Relaxed structures: Be2PN3

In Be2PN3, one N atom in 18 (next to 3 Be and 1 P) was replaced by As or Se. All runs used one cell of 36 atoms, in which the atoms and the lattice relaxed.

Be2PN3 (Cmc21), relaxed in r2SCAN+D3(BJ)-ATM:
{"group": "Cmc2_1", "cell": {"a": 8.406, "b": 4.86, "c": 4.553}, "sites": [["Be", "8b", 0.1713, 0.1615, 0.0001], ["N", "4a", 0, 0.3506, 0.1441], ["N", "8b", 0.1601, 0.1731, 0.6208], ["P", "4a", 0, 0.3234, 0.5158]]}

As substituting for N (next to 3 Be and 1 P) in Be2PN3 (Cmc21), 1 in 18, relaxed in HSE06:
36
Lattice="-4.3013 2.486 -4.6239 4.2951 2.4704 -4.6265 0.0104 -4.9568 -4.6254" pbc="T T T"
P 0.009 1.634 -11.638
Be 1.417 -0.795 -11.547
Be -1.235 -0.635 -11.437
N 0.003 1.757 -9.925
N 1.357 -0.871 -9.764
N -1.333 -0.836 -9.754
Be -2.806 -1.688 -9.254
P 0 -1.609 -9.297
P 0.005 3.347 -9.331
Be 2.823 -1.688 -9.227
Be -1.479 0.792 -9.24
Be 1.479 0.795 -9.224
N -0.081 -1.705 -7.594
N 0.018 3.21 -7.626
N -2.939 -1.598 -7.477
N 2.964 -1.577 -7.486
N -1.334 0.807 -7.494
N 1.359 0.874 -7.468
Be 1.461 -0.839 -6.969
P -0.018 1.622 -7.028
Be 2.839 1.712 -6.964
P -0.182 -3.268 -6.94
Be -1.461 -0.795 -6.928
Be -2.8 1.393 -6.825
N 1.364 -0.936 -5.27
N 2.999 1.633 -5.267
N -0.028 1.776 -5.344
N -0.089 -3.18 -5.245
N -1.361 -0.845 -5.139
N -2.91 1.577 -5.128
Be 1.477 0.798 -5.018
P 0.001 -1.596 -4.689
Be -1.491 0.796 -4.583
N 0.027 -1.756 -2.985
As 1.525 0.775 -2.965
N -1.5 0.91 -2.839

Se substituting for N (next to 3 Be and 1 P) in Be2PN3 (Cmc21), 1 in 18, spin-polarized, relaxed in HSE06:
36
Lattice="-4.2783 2.4765 -4.6637 4.2735 2.4902 -4.652 -0.0143 -4.9381 -4.6427" pbc="T T T"
P 0.002 1.645 -11.707
Be 1.442 -0.755 -11.615
Be -1.247 -0.642 -11.532
N -0.003 1.767 -9.991
N -1.336 -0.823 -9.853
N 1.369 -0.837 -9.864
P 0.013 -1.57 -9.386
P -0.006 3.353 -9.392
Be -2.819 -1.661 -9.3
Be 2.811 -1.655 -9.258
Be -1.474 0.802 -9.303
Be 1.479 0.809 -9.296
N -0.016 -1.632 -7.718
N -0.015 3.216 -7.688
N -2.927 -1.593 -7.533
N 2.931 -1.564 -7.514
N -1.352 0.833 -7.54
N 1.349 0.875 -7.527
P -0.02 1.627 -7.083
Be -1.447 -0.822 -6.968
Be 1.436 -0.816 -7.006
Be 2.814 1.707 -7.003
P -0.466 -3.08 -6.883
Be -2.799 1.41 -6.873
N -0.005 1.782 -5.393
N 1.353 -0.904 -5.262
N 2.952 1.642 -5.269
N -0.012 -3.211 -5.189
N -1.345 -0.855 -5.176
N -2.903 1.575 -5.183
Be 1.458 0.81 -5.019
P 0.005 -1.604 -4.684
Be -1.482 0.775 -4.632
N 0.018 -1.741 -2.973
N -1.491 0.814 -2.929
Se 1.37 0.859 -2.922

Se substituting for N (next to 3 Be and 1 P) in Be2PN3 (Cmc21), 1 in 18, spin-polarized, relaxed in PBEsol:
36
Lattice="-4.283 2.4819 -4.6808 4.2766 2.4957 -4.6676 -0.0151 -4.9431 -4.6559" pbc="T T T"
Be 1.438 -0.754 -11.654
P 0 1.649 -11.747
Be -1.246 -0.639 -11.568
N -0.004 1.765 -10.016
N -1.346 -0.817 -9.887
N 1.377 -0.831 -9.901
P 0.012 -1.564 -9.415
P -0.006 3.366 -9.423
Be -2.821 -1.659 -9.329
Be 2.813 -1.652 -9.286
Be -1.473 0.812 -9.336
Be 1.473 0.819 -9.329
N -0.02 -1.622 -7.737
N -0.013 3.233 -7.706
N -2.923 -1.596 -7.559
N -1.362 0.835 -7.57
N 1.354 0.876 -7.554
N 2.924 -1.566 -7.539
P -0.023 1.63 -7.107
Be -1.45 -0.821 -6.99
Be 1.432 -0.817 -7.029
Be 2.82 1.709 -7.029
P -0.466 -3.087 -6.901
Be -2.808 1.414 -6.896
N -0.011 1.778 -5.405
N 1.358 -0.902 -5.281
N 2.949 1.65 -5.289
N -0.01 -3.227 -5.189
N -1.353 -0.853 -5.199
N -2.9 1.585 -5.202
Be 1.456 0.814 -5.04
P 0.003 -1.604 -4.7
Be -1.472 0.787 -4.656
N 0.013 -1.733 -2.975
N -1.496 0.812 -2.946
Se 1.377 0.861 -2.936

Se substituting for N (next to 3 Be and 1 P) in Be2PN3 (Cmc21), 1 in 18, spin-polarized, relaxed in r2SCAN:
36
Lattice="-4.2899 2.4833 -4.6798 4.2858 2.4972 -4.6686 -0.0141 -4.9524 -4.6593" pbc="T T T"
Be 1.447 -0.758 -11.656
P 0.003 1.648 -11.748
Be -1.252 -0.643 -11.571
N -0.002 1.77 -10.025
N -1.338 -0.825 -9.888
N 1.374 -0.84 -9.899
P 0.013 -1.573 -9.419
P -0.005 3.363 -9.426
Be -2.827 -1.666 -9.332
Be 2.82 -1.659 -9.291
Be -1.478 0.803 -9.335
Be 1.484 0.811 -9.328
N -0.017 -1.634 -7.746
N -0.012 3.227 -7.714
N -2.936 -1.598 -7.559
N -1.355 0.835 -7.565
N 1.353 0.878 -7.554
N 2.94 -1.568 -7.541
P -0.019 1.63 -7.107
Be -1.451 -0.825 -6.993
Be 1.441 -0.819 -7.031
Be 2.823 1.712 -7.028
P -0.466 -3.093 -6.911
Be -2.806 1.417 -6.897
N -0.004 1.786 -5.412
N 1.356 -0.907 -5.281
N 2.962 1.646 -5.289
N -0.012 -3.223 -5.205
N -1.348 -0.859 -5.194
N -2.911 1.578 -5.201
Be 1.463 0.811 -5.034
P 0.005 -1.609 -4.703
Be -1.487 0.776 -4.648
N 0.018 -1.746 -2.984
N -1.495 0.816 -2.94
Se 1.377 0.862 -2.933

Se substituting for N (next to 3 Be and 1 P) in Be2PN3 (Cmc21), 1 in 18, spin-polarized, relaxed in r2SCAN+D3(BJ)-ATM:
36
Lattice="-4.2784 2.4764 -4.6681 4.2737 2.4901 -4.6564 -0.0142 -4.9394 -4.6478" pbc="T T T"
P 0.002 1.642 -11.718
Be 1.443 -0.758 -11.628
Be -1.249 -0.643 -11.542
N -0.003 1.763 -9.998
N -1.337 -0.823 -9.863
N 1.37 -0.838 -9.875
P 0.013 -1.569 -9.394
P -0.005 3.355 -9.401
Be -2.819 -1.662 -9.309
Be 2.811 -1.655 -9.268
Be -1.474 0.802 -9.312
Be 1.478 0.81 -9.305
N -0.016 -1.629 -7.724
N -0.012 3.22 -7.692
N -2.927 -1.594 -7.541
N 2.93 -1.565 -7.522
N -1.354 0.832 -7.547
N 1.35 0.874 -7.535
P -0.019 1.624 -7.089
Be -1.448 -0.823 -6.975
Be 1.436 -0.817 -7.013
Be 2.816 1.705 -7.011
P -0.466 -3.085 -6.893
Be -2.799 1.412 -6.88
N -0.006 1.779 -5.396
N 1.354 -0.904 -5.269
N 2.952 1.642 -5.276
N -0.012 -3.216 -5.192
N -1.347 -0.855 -5.183
N -2.901 1.576 -5.188
Be 1.459 0.809 -5.022
P 0.004 -1.605 -4.691
Be -1.48 0.776 -4.638
N 0.017 -1.74 -2.975
N -1.492 0.812 -2.934
Se 1.374 0.859 -2.926
